Relaxed structures: amorphous AlBN2 on GaN

The learned potential PET-MAD made the insulator by melting and quenching. DFT then relaxed each cell, the stacks only partly.

A periodic stack with two interfaces, and hydrogen caps where the channel is cut (Al40B40Ga120H18N206), relaxed in r2SCAN:
424
Lattice="9.5674 5.5237 0 -9.5674 5.5237 0 0 0 48.251" pbc="T T T"
Ga 1.631 2.773 0.022
Ga 4.733 2.75 0.022
Ga 3.168 5.528 0.019
Ga 6.409 5.54 0.008
Ga 1.594 8.238 0.05
Ga 0.007 5.508 0.144
N -4.763 4.643 0.53
N 0.044 1.81 0.627
N -3.165 1.874 0.617
N 4.782 4.623 0.601
N -3.2 7.383 0.624
N 3.255 7.384 0.605
N -1.574 10.1 0.643
N 3.182 1.846 0.748
N -1.601 4.599 0.655
N 1.603 4.604 0.701
N 0.02 7.343 0.734
N 1.621 10.06 0.672
Ga -4.781 4.612 2.54
Ga 0.007 1.836 2.58
Ga 3.187 1.842 2.634
Ga -3.189 1.851 2.573
Ga -1.603 4.6 2.603
Ga 1.598 4.599 2.632
Ga 4.784 4.604 2.58
Ga -3.191 7.366 2.581
Ga 0.002 7.369 2.64
Ga 3.203 7.373 2.58
Ga -1.589 10.12 2.584
Ga 1.597 10.121 2.603
N 0 0 3.237
N -4.784 2.762 3.237
N -1.595 2.762 3.237
N 1.595 2.762 3.237
N 4.784 2.762 3.237
N -6.378 5.524 3.237
N -3.189 5.524 3.237
N 0 5.524 3.237
N 3.189 5.524 3.237
N 6.378 5.524 3.237
N -1.595 8.286 3.237
N 1.595 8.286 3.237
Ga 0 0 5.194
Ga -4.784 2.762 5.194
Ga -1.595 2.762 5.194
Ga 1.595 2.762 5.194
Ga 4.784 2.762 5.194
Ga -6.378 5.524 5.194
Ga -3.189 5.524 5.194
Ga 0 5.524 5.194
Ga 3.189 5.524 5.194
Ga 6.378 5.524 5.194
Ga -1.595 8.286 5.194
Ga 1.595 8.286 5.194
N -3.189 1.841 5.835
N 0 1.841 5.835
N 3.189 1.841 5.835
N -7.973 4.603 5.835
N -4.784 4.603 5.835
N -1.595 4.603 5.835
N 1.595 4.603 5.835
N 4.784 4.603 5.835
N 7.973 4.603 5.835
N -3.189 7.365 5.835
N 0 7.365 5.835
N 3.189 7.365 5.835
Ga -3.189 1.841 7.792
Ga 0 1.841 7.792
Ga 3.189 1.841 7.792
Ga -7.973 4.603 7.792
Ga -4.784 4.603 7.792
Ga -1.595 4.603 7.792
Ga 1.595 4.603 7.792
Ga 4.784 4.603 7.792
Ga 7.973 4.603 7.792
Ga -3.189 7.365 7.792
Ga 0 7.365 7.792
Ga 3.189 7.365 7.792
N 0 0 8.432
N -4.784 2.762 8.432
N -1.595 2.762 8.432
N 1.595 2.762 8.432
N 4.784 2.762 8.432
N -6.378 5.524 8.432
N -3.189 5.524 8.432
N 0 5.524 8.432
N 3.189 5.524 8.432
N 6.378 5.524 8.432
N -1.595 8.286 8.432
N 1.595 8.286 8.432
Ga 0 0 10.389
Ga -4.784 2.762 10.389
Ga -1.595 2.762 10.389
Ga 1.595 2.762 10.389
Ga 4.784 2.762 10.389
Ga -6.378 5.524 10.389
Ga -3.189 5.524 10.389
Ga 0 5.524 10.389
Ga 3.189 5.524 10.389
Ga 6.378 5.524 10.389
Ga -1.595 8.286 10.389
Ga 1.595 8.286 10.389
N -3.189 1.841 11.029
N 0 1.841 11.029
N 3.189 1.841 11.029
N -7.973 4.603 11.029
N -4.784 4.603 11.029
N -1.595 4.603 11.029
N 1.595 4.603 11.029
N 4.784 4.603 11.029
N 7.973 4.603 11.029
N -3.189 7.365 11.029
N 0 7.365 11.029
N 3.189 7.365 11.029
H -3.189 1.841 12.049
H 0 1.841 12.049
H 3.189 1.841 12.049
H -7.973 4.603 12.049
H -1.595 4.603 12.049
H 4.784 4.603 12.049
H -3.189 7.365 12.049
H 0 7.365 12.049
H 3.189 7.365 12.049
H -3.189 1.841 16.009
H 0 1.841 16.009
H 3.189 1.841 16.009
H -7.973 4.603 16.009
H -1.595 4.603 16.009
H 4.784 4.603 16.009
H -3.189 7.365 16.009
H 0 7.365 16.009
H 3.189 7.365 16.009
N -3.189 1.841 17.029
N 0 1.841 17.029
N 3.189 1.841 17.029
N -7.973 4.603 17.029
N -4.784 4.603 17.029
N -1.595 4.603 17.029
N 1.595 4.603 17.029
N 4.784 4.603 17.029
N 7.973 4.603 17.029
N -3.189 7.365 17.029
N 0 7.365 17.029
N 3.189 7.365 17.029
Ga 0 0 17.669
Ga -4.784 2.762 17.669
Ga -1.595 2.762 17.669
Ga 1.595 2.762 17.669
Ga 4.784 2.762 17.669
Ga -6.378 5.524 17.669
Ga -3.189 5.524 17.669
Ga 0 5.524 17.669
Ga 3.189 5.524 17.669
Ga 6.378 5.524 17.669
Ga -1.595 8.286 17.669
Ga 1.595 8.286 17.669
N 0 0 19.626
N -4.784 2.762 19.626
N -1.595 2.762 19.626
N 1.595 2.762 19.626
N 4.784 2.762 19.626
N -6.378 5.524 19.626
N -3.189 5.524 19.626
N 0 5.524 19.626
N 3.189 5.524 19.626
N 6.378 5.524 19.626
N -1.595 8.286 19.626
N 1.595 8.286 19.626
Ga -3.189 1.841 20.266
Ga 0 1.841 20.266
Ga 3.189 1.841 20.266
Ga -7.973 4.603 20.266
Ga -4.784 4.603 20.266
Ga -1.595 4.603 20.266
Ga 1.595 4.603 20.266
Ga 4.784 4.603 20.266
Ga 7.973 4.603 20.266
Ga -3.189 7.365 20.266
Ga 0 7.365 20.266
Ga 3.189 7.365 20.266
N -3.189 1.841 22.223
N 0 1.841 22.223
N 3.189 1.841 22.223
N -7.973 4.603 22.223
N -4.784 4.603 22.223
N -1.595 4.603 22.223
N 1.595 4.603 22.223
N 4.784 4.603 22.223
N 7.973 4.603 22.223
N -3.189 7.365 22.223
N 0 7.365 22.223
N 3.189 7.365 22.223
Ga 0 0 22.863
Ga -4.784 2.762 22.863
Ga -1.595 2.762 22.863
Ga 1.595 2.762 22.863
Ga 4.784 2.762 22.863
Ga -6.378 5.524 22.863
Ga -3.189 5.524 22.863
Ga 0 5.524 22.863
Ga 3.189 5.524 22.863
Ga 6.378 5.524 22.863
Ga -1.595 8.286 22.863
Ga 1.595 8.286 22.863
N 0 0 24.82
N -4.784 2.762 24.82
N -1.595 2.762 24.82
N 1.595 2.762 24.82
N 4.784 2.762 24.82
N -6.378 5.524 24.82
N -3.189 5.524 24.82
N 0 5.524 24.82
N 3.189 5.524 24.82
N 6.378 5.524 24.82
N -1.595 8.286 24.82
N 1.595 8.286 24.82
Ga -3.181 1.844 25.437
Ga 4.781 4.595 25.443
Ga 7.969 4.61 25.401
Ga -3.208 7.361 25.441
Ga -0.003 7.368 25.438
Ga 3.191 7.365 25.424
Ga -0.004 1.838 25.506
Ga -7.968 4.615 25.498
Ga -4.779 4.605 25.485
Ga -1.595 4.604 25.485
Ga 1.593 4.606 25.484
Ga -6.389 7.355 25.518
N -3.163 1.838 27.35
N 7.92 4.605 27.304
N 3.18 7.376 27.335
N -4.736 4.589 27.444
N 4.757 4.586 27.372
N -3.259 7.359 27.375
N -0.052 7.408 27.39
N -0.038 1.814 27.464
N -7.973 4.616 27.473
N -1.58 4.633 27.476
N 1.573 4.645 27.463
N -6.427 7.326 27.484
Ga -1.695 8.333 27.904
Ga 6.362 5.522 27.95
Ga -0.006 5.598 28.048
Ga 3.199 5.566 28.012
Ga 4.803 8.245 28.001
Ga 1.601 8.272 27.991
Ga -1.626 2.77 28.127
Ga 4.725 2.756 28.084
Ga -3.18 5.561 28.101
Ga -0.069 10.996 28.085
Ga 1.526 2.743 28.183
Ga -6.339 5.468 28.212
N 4.83 7.778 29.842
N 6.172 5.582 29.941
N 1.589 8.153 29.888
N -1.923 8.37 29.894
N -0.559 10.659 29.897
N -1.676 2.739 30.042
N 4.656 2.794 30.038
N 1.494 3.068 30.023
N 3.595 5.623 29.952
B 4.911 6.34 29.964
N -5.96 5.145 30.091
N -2.888 5.912 30.09
B -1.791 6.867 30.152
N -0.345 6.446 30.252
B -0.834 9.375 30.414
Al 3.096 3.822 30.513
Al 7.769 6.418 30.58
B 0.413 7.722 30.566
Al 6.121 3.819 30.654
Al -4.902 6.556 30.791
Al -5.043 3.683 30.896
Al 2.741 7.012 30.944
Al -0.024 2.862 30.997
Al -2.33 4.27 31.086
Al 2.004 9.699 31.063
B 0.209 5.517 31.324
N -0.092 8.702 31.525
N 1.505 5.817 31.837
N -0.604 4.437 31.919
N 3.204 8.489 31.975
N -0.745 1.329 32.119
N -3.872 4.402 32.25
N -7.967 5.53 32.159
N 3.094 3.93 32.343
N 6.766 4.064 32.417
B 0.366 0.54 32.629
N -5.061 7.154 32.617
Al -1.496 8.321 32.699
B 2.067 4.835 32.812
B 3.72 2.864 33.012
N 6.473 6.65 33.039
B -1.734 1.562 33.247
Al -3.37 5.934 33.246
N -1.675 6.639 33.231
B 6.292 5.14 33.256
Al -5.468 3.553 33.46
B -7.725 5.294 33.587
Al -0.463 5.271 33.699
N 0.556 0.321 34.067
N 1.423 4.781 34.144
B -5.13 7.019 34.12
B 5.476 6.69 34.189
N -6.684 4.693 34.319
N -1.187 2.001 34.489
N 3.659 2.682 34.482
N 5.459 5.246 34.464
N 4.701 7.814 34.665
B 0.1 1.434 34.753
N -4.188 6.283 34.85
Al 2.137 3.342 35.291
N -1.166 4.716 35.37
Al 4.744 3.96 35.568
Al 2.003 5.911 35.561
B -6.834 4.565 35.752
N 0.848 2.133 35.872
Al -0.924 3.007 35.967
B -3.657 6.961 36.002
N 0.879 7.152 35.978
B 4.481 8.236 36.057
B -1.861 5.484 36.179
N 3.068 4.631 36.367
N -5.953 3.736 36.545
N -3.786 8.278 36.456
N -7.809 5.228 36.648
B 0.072 7.877 36.691
B 0.951 0.893 36.756
N -2.67 6.229 36.951
N 5.198 7.532 37.089
B 5.592 6.3 37.248
N -0.751 8.675 37.429
N -1.328 2.856 37.738
N -0.006 0.746 37.799
Al -2.462 8.073 37.775
N 5.648 5.109 37.871
Al 0.376 10.014 38.016
Al -6.584 4.611 38.106
Al 3.686 4.779 38.133
B -2.369 3.502 38.312
N -5.541 6.114 38.398
B -0.736 1.734 38.466
B -5.875 7.386 38.571
Al -3.716 5.829 38.656
N -3.419 4.066 38.824
N 3.663 3.13 38.971
Al 4.847 7.972 39.033
N 3.404 6.329 39.066
B 6.023 5.529 39.244
N 1.573 9.629 39.258
N -3.019 7.353 39.5
N 6.239 6.884 39.609
N -0.928 1.654 39.899
N -5.773 3.526 40.122
Al -4.465 8.394 40.179
N 5.945 4.518 40.265
B 2.36 9.259 40.331
B -2.316 1.964 40.423
B 3.173 6.241 40.367
B -0.024 1.21 40.807
Al -2.286 7.19 41.327
B -5.723 4.257 41.412
B 5.989 5.131 41.454
N -2.515 2.716 41.566
N 3.07 6.225 41.689
N 0.68 0.878 41.837
N -4.72 7.801 41.862
N 2.403 9.412 41.898
N -4.772 5.143 41.954
N -1.887 5.606 42.133
N -1.431 8.554 42.165
Al -3.114 4.282 42.262
N 5.933 5.664 42.648
B -4.76 6.471 42.572
Al 2.306 7.605 42.67
Al -0.274 5.319 42.905
B -0.264 8.161 42.932
Al -8.284 5.028 42.993
N 0.588 6.967 42.998
Al -2.715 1.753 43.062
Al 4.106 5.629 43.086
B 4.458 2.748 43.258
Al 0.253 1.855 43.425
Al -1.713 9.938 43.424
N 0.113 3.713 43.775
N 3.827 3.955 43.787
N 0.117 9.3 43.841
N -1.379 0.842 43.885
N -4.749 6.966 43.929
N -3.481 3.248 43.988
N 3.789 7.392 44.028
N -8.116 6.273 44.337
B -4.667 2.712 44.604
N -2.893 9.131 44.734
Al -3.713 7.444 45.324
Al 3.26 3.999 45.525
Al 0.207 3.706 45.6
B 6.547 4.585 45.602
Al -1.349 0.937 45.706
Al -2.888 3.806 45.653
B -8.152 5.851 45.682
Al 0.058 8.927 45.651
Al 3.275 7.436 45.795
N -4.716 2.917 46.128
N -2.65 5.692 46.181
B -1.286 6.379 46.25
B 2.974 1.894 46.295
N -1.376 2.795 46.296
N 1.861 2.966 46.308
N 0.064 5.581 46.329
N 2.737 5.7 46.312
B 1.351 6.337 46.276
N 1.516 7.829 46.336
N 0.116 10.808 46.317
N 4.333 2.581 46.391
N 6.62 5.668 46.387
N -1.28 7.795 46.412
N -6.936 6.05 46.49
Ga -4.721 2.801 48.131
Ga -1.531 2.755 48.226
Ga -6.431 5.547 48.232
Ga -3.146 5.577 48.162
Ga -1.571 8.254 48.245
Ga 0.056 10.986 48.233

A periodic stack with two interfaces, and hydrogen caps where the channel is cut (Al40B40Ga120H18N206), relaxed in r2SCAN:
424
Lattice="9.5674 5.5237 0 -9.5674 5.5237 0 0 0 47.2655" pbc="T T T"
Ga -6.383 5.539 0.046
Ga -0.029 5.509 0.045
Ga 3.133 5.516 -0.004
Ga 1.57 2.765 0.103
Ga 6.376 5.498 0.228
N 4.753 4.565 0.538
N -4.77 4.562 0.615
N -1.604 4.561 0.627
N 7.987 4.623 0.638
N 3.13 7.326 0.649
N -3.152 7.376 0.559
N 6.305 7.355 0.575
N 3.17 1.844 0.722
N -0.065 1.874 0.662
N -7.989 4.627 0.685
N 1.584 4.604 0.684
N -0.012 7.339 0.671
Ga -3.178 7.362 2.542
Ga -0.015 1.848 2.588
Ga -3.197 1.863 2.578
Ga -7.974 4.61 2.602
Ga -4.777 4.598 2.562
Ga -1.598 4.594 2.573
Ga 1.59 4.604 2.619
Ga 4.766 4.588 2.595
Ga -6.38 7.36 2.627
Ga 0 7.363 2.597
Ga 3.182 7.367 2.589
Ga -1.575 10.122 2.61
N 0 0 3.237
N -4.784 2.762 3.237
N -1.595 2.762 3.237
N 1.595 2.762 3.237
N 4.784 2.762 3.237
N -6.378 5.524 3.237
N -3.189 5.524 3.237
N 0 5.524 3.237
N 3.189 5.524 3.237
N 6.378 5.524 3.237
N -1.595 8.286 3.237
N 1.595 8.286 3.237
Ga 0 0 5.194
Ga -4.784 2.762 5.194
Ga -1.595 2.762 5.194
Ga 1.595 2.762 5.194
Ga 4.784 2.762 5.194
Ga -6.378 5.524 5.194
Ga -3.189 5.524 5.194
Ga 0 5.524 5.194
Ga 3.189 5.524 5.194
Ga 6.378 5.524 5.194
Ga -1.595 8.286 5.194
Ga 1.595 8.286 5.194
N -3.189 1.841 5.835
N 0 1.841 5.835
N 3.189 1.841 5.835
N -7.973 4.603 5.835
N -4.784 4.603 5.835
N -1.595 4.603 5.835
N 1.595 4.603 5.835
N 4.784 4.603 5.835
N 7.973 4.603 5.835
N -3.189 7.365 5.835
N 0 7.365 5.835
N 3.189 7.365 5.835
Ga -3.189 1.841 7.792
Ga 0 1.841 7.792
Ga 3.189 1.841 7.792
Ga -7.973 4.603 7.792
Ga -4.784 4.603 7.792
Ga -1.595 4.603 7.792
Ga 1.595 4.603 7.792
Ga 4.784 4.603 7.792
Ga 7.973 4.603 7.792
Ga -3.189 7.365 7.792
Ga 0 7.365 7.792
Ga 3.189 7.365 7.792
N 0 0 8.432
N -4.784 2.762 8.432
N -1.595 2.762 8.432
N 1.595 2.762 8.432
N 4.784 2.762 8.432
N -6.378 5.524 8.432
N -3.189 5.524 8.432
N 0 5.524 8.432
N 3.189 5.524 8.432
N 6.378 5.524 8.432
N -1.595 8.286 8.432
N 1.595 8.286 8.432
Ga 0 0 10.389
Ga -4.784 2.762 10.389
Ga -1.595 2.762 10.389
Ga 1.595 2.762 10.389
Ga 4.784 2.762 10.389
Ga -6.378 5.524 10.389
Ga -3.189 5.524 10.389
Ga 0 5.524 10.389
Ga 3.189 5.524 10.389
Ga 6.378 5.524 10.389
Ga -1.595 8.286 10.389
Ga 1.595 8.286 10.389
N -3.189 1.841 11.029
N 0 1.841 11.029
N 3.189 1.841 11.029
N -7.973 4.603 11.029
N -4.784 4.603 11.029
N -1.595 4.603 11.029
N 1.595 4.603 11.029
N 4.784 4.603 11.029
N 7.973 4.603 11.029
N -3.189 7.365 11.029
N 0 7.365 11.029
N 3.189 7.365 11.029
H -3.189 1.841 12.049
H 0 1.841 12.049
H 3.189 1.841 12.049
H -7.973 4.603 12.049
H -1.595 4.603 12.049
H 4.784 4.603 12.049
H -3.189 7.365 12.049
H 0 7.365 12.049
H 3.189 7.365 12.049
H -3.189 1.841 16.009
H 0 1.841 16.009
H 3.189 1.841 16.009
H -7.973 4.603 16.009
H -1.595 4.603 16.009
H 4.784 4.603 16.009
H -3.189 7.365 16.009
H 0 7.365 16.009
H 3.189 7.365 16.009
N -3.189 1.841 17.029
N 0 1.841 17.029
N 3.189 1.841 17.029
N -7.973 4.603 17.029
N -4.784 4.603 17.029
N -1.595 4.603 17.029
N 1.595 4.603 17.029
N 4.784 4.603 17.029
N 7.973 4.603 17.029
N -3.189 7.365 17.029
N 0 7.365 17.029
N 3.189 7.365 17.029
Ga 0 0 17.669
Ga -4.784 2.762 17.669
Ga -1.595 2.762 17.669
Ga 1.595 2.762 17.669
Ga 4.784 2.762 17.669
Ga -6.378 5.524 17.669
Ga -3.189 5.524 17.669
Ga 0 5.524 17.669
Ga 3.189 5.524 17.669
Ga 6.378 5.524 17.669
Ga -1.595 8.286 17.669
Ga 1.595 8.286 17.669
N 0 0 19.626
N -4.784 2.762 19.626
N -1.595 2.762 19.626
N 1.595 2.762 19.626
N 4.784 2.762 19.626
N -6.378 5.524 19.626
N -3.189 5.524 19.626
N 0 5.524 19.626
N 3.189 5.524 19.626
N 6.378 5.524 19.626
N -1.595 8.286 19.626
N 1.595 8.286 19.626
Ga -3.189 1.841 20.266
Ga 0 1.841 20.266
Ga 3.189 1.841 20.266
Ga -7.973 4.603 20.266
Ga -4.784 4.603 20.266
Ga -1.595 4.603 20.266
Ga 1.595 4.603 20.266
Ga 4.784 4.603 20.266
Ga 7.973 4.603 20.266
Ga -3.189 7.365 20.266
Ga 0 7.365 20.266
Ga 3.189 7.365 20.266
N -3.189 1.841 22.223
N 0 1.841 22.223
N 3.189 1.841 22.223
N -7.973 4.603 22.223
N -4.784 4.603 22.223
N -1.595 4.603 22.223
N 1.595 4.603 22.223
N 4.784 4.603 22.223
N 7.973 4.603 22.223
N -3.189 7.365 22.223
N 0 7.365 22.223
N 3.189 7.365 22.223
Ga 0 0 22.863
Ga -4.784 2.762 22.863
Ga -1.595 2.762 22.863
Ga 1.595 2.762 22.863
Ga 4.784 2.762 22.863
Ga -6.378 5.524 22.863
Ga -3.189 5.524 22.863
Ga 0 5.524 22.863
Ga 3.189 5.524 22.863
Ga 6.378 5.524 22.863
Ga -1.595 8.286 22.863
Ga 1.595 8.286 22.863
N 0 0 24.82
N -4.784 2.762 24.82
N -1.595 2.762 24.82
N 1.595 2.762 24.82
N 4.784 2.762 24.82
N -6.378 5.524 24.82
N -3.189 5.524 24.82
N 0 5.524 24.82
N 3.189 5.524 24.82
N 6.378 5.524 24.82
N -1.595 8.286 24.82
N 1.595 8.286 24.82
Ga -1.607 4.606 25.392
Ga 1.605 4.622 25.429
Ga 4.788 4.618 25.423
Ga -6.379 7.349 25.419
Ga -3.189 7.357 25.428
Ga 0.004 1.83 25.507
Ga -3.176 1.854 25.538
Ga -7.96 4.609 25.546
Ga -4.803 4.607 25.476
Ga -0.004 7.358 25.487
Ga 3.199 7.368 25.495
Ga -1.578 10.125 25.507
N -1.664 4.64 27.275
N 4.853 4.642 27.343
N 1.648 4.683 27.338
N -6.36 7.354 27.334
N -4.845 4.629 27.396
N -3.228 7.357 27.359
N 3.254 7.37 27.435
N 0.07 1.828 27.5
N -7.925 4.606 27.538
N -0.041 7.315 27.47
N -1.529 10.088 27.513
N -3.081 1.876 27.592
Ga 4.749 2.794 27.864
Ga 1.697 2.821 27.966
Ga -0.041 5.421 27.972
Ga -3.243 5.503 27.994
Ga -1.411 2.928 28.106
Ga 3.286 5.539 28.062
Ga 6.444 5.505 28.09
Ga -1.652 8.207 28.051
Ga 1.623 8.232 28.146
Ga -4.772 2.826 28.166
Ga -6.345 5.603 28.214
Ga -9.502 5.493 28.291
N -0.368 4.158 29.55
N 2.076 3.334 29.739
N 4.647 3.008 29.846
N -3.39 5.399 29.865
N -4.726 3.19 29.993
B 6.041 3.493 30.045
N 3.664 5.391 30.042
N 1.537 7.913 29.952
B 0.977 4.09 30.131
N 6.328 4.915 30.057
N -2.496 7.961 30.055
N -6.285 6.297 30.199
N 0.168 10.917 30.238
B 3.373 3.832 30.401
B -4.022 4.295 30.523
B -5.245 7.277 30.547
B 5.068 5.652 30.618
B -3.063 6.555 30.706
Al 2.239 6.491 30.843
Al 1.467 0.959 31.101
B -1.436 7.739 31.119
Al 1.059 9.278 31.08
Al -0.77 4.87 31.234
Al 8.035 5.031 31.321
N 1.095 4.981 31.383
N -1.786 6.378 31.554
N 5.26 6.424 31.732
N -4.356 7 31.689
Al 4.595 8.091 31.712
N -0.614 8.715 31.723
Al -5.674 5.442 31.819
N 3.121 3.559 31.935
N -4.236 4.313 32.111
N 0.724 2.419 32.217
B 1.648 3.806 32.217
N -7.449 5.069 32.318
N 2.81 7.637 32.277
B -0.907 2.457 32.419
N -1.492 1.073 32.537
N -1.448 3.769 32.543
N 6.868 4.209 32.938
Al -2.623 5.197 32.98
Al 6.225 5.971 33.161
Al -3.778 8.158 33.15
B 2.778 6.806 33.291
B 3.314 3.406 33.355
Al -1.268 8.602 33.49
B 1.053 2.348 33.694
N 1.814 3.687 33.825
Al -7.967 5.029 34.105
Al 8.713 5.767 34.075
N -2.504 6.984 34.112
N 4.368 3.047 34.216
N 2.767 6.015 34.361
N -0.035 9.58 34.424
N 0.774 1.211 34.49
N 5.499 6.906 34.602
B 1.868 4.894 34.716
B -2.926 1.808 35.386
N 7.712 6.326 35.505
Al 3.991 6.824 35.521
B 4.756 3.076 35.636
B -2.519 7.324 35.58
N -7.312 4.668 35.833
N 1.267 5.025 35.93
N -3.212 8.6 35.985
N -2.896 3.025 36.16
Al 0.573 9.267 36.215
Al -0.051 1.277 36.273
N -0.371 3.093 36.319
B 0.656 3.997 36.714
Al 7.342 4.871 36.685
B -7.382 5.68 36.708
N -1.896 6.565 36.688
N 4.017 3.021 36.837
B -1.676 3.383 36.827
N 0.532 7.644 37.128
N 3.778 7.578 37.13
N -0.426 10.51 37.166
N 1.667 1.133 37.506
Al -4.218 3.067 37.476
Al 1.563 6.018 37.477
B -0.845 7.137 37.504
Al -3.954 8.628 37.8
Al 2.62 2.771 38.017
Al -2.924 5.652 38.038
N 1.215 4.141 38.065
N -4.506 4.77 38.136
N 6.167 4.816 38.108
N -1.801 3.842 38.292
B 3.352 7.729 38.496
Al -9.297 5.658 38.74
N 6.223 7.286 38.67
B -2.045 2.335 38.81
B 5.7 5.88 38.857
N 2.328 6.791 39.045
N -0.906 7.213 38.966
N -3.423 7.27 39.05
Al 0.751 8.122 39.07
Al -0.127 3.582 39.155
N -0.773 1.715 39.274
B -5.189 4.481 39.352
N 3.912 8.613 39.534
N 3.177 2.734 39.738
B -2.104 7.476 39.714
N 1.019 9.809 39.733
N 4.652 5.846 40.014
B 3.122 5.961 40.01
Al -4.985 7.189 40.116
Al 5.316 7.681 40.325
N -5.488 5.388 40.531
N 0.163 3.618 41.001
Al -7.4 4.979 40.97
Al -1.083 2.167 41.139
N -2.753 2.842 41.102
N 2.554 5.26 41.119
N -1.947 7.821 41.099
Al 2.013 3.031 41.158
N 1.559 1.125 41.538
Al 4.235 4.574 41.596
N -4.367 8.31 41.655
B -0.326 4.696 41.877
B 1.743 6.12 41.989
B -2.971 8.144 41.988
N 0.318 5.966 42.083
B -2.734 3.745 42.213
B 0.486 0.975 42.29
Al -5.261 4.886 42.347
Al -0.743 7.436 42.435
B -5.353 7.845 42.633
N -0.781 1.155 42.677
N -1.52 4.469 42.693
N 2.447 7.173 42.736
N 3.132 3.247 42.776
N -6.949 4.16 42.781
N -3.951 3.868 42.949
B 1.787 8.462 42.859
N 4.875 5.597 43.135
N -5.153 6.557 43.344
N 0.375 8.593 43.252
N -2.465 8.087 43.421
B 5.959 5.266 43.773
Al 3.682 6.768 44.041
Al -1.35 1.075 44.412
Al -3.528 6.884 44.374
B -1.996 9.096 44.409
Al -1.354 4.559 44.538
N 7.074 4.992 44.49
Al 3.094 3.483 44.586
Al -3.681 3.567 44.683
Al -6.691 3.952 44.699
B 0.275 8.548 44.706
B -5.669 6.609 44.768
B 1.426 5.442 45.145
N -1.96 2.759 45.166
N 2.807 5.354 45.202
N 4.348 8.194 45.207
B 0.994 1.536 45.274
N -2.966 5.353 45.266
N -5.021 7.896 45.318
N 0.126 0.53 45.388
N 1.663 2.673 45.422
N 0.129 5.347 45.35
N -6.263 5.559 45.437
N 1.515 8.5 45.425
N -1.058 8.6 45.367
Ga -1.651 2.744 47.119
Ga 0.025 0.026 47.241
Ga -3.165 5.497 47.178
Ga -4.82 8.186 47.21
Ga 4.646 8.241 47.153
Ga -1.507 8.305 47.174
Ga 1.544 8.303 47.259
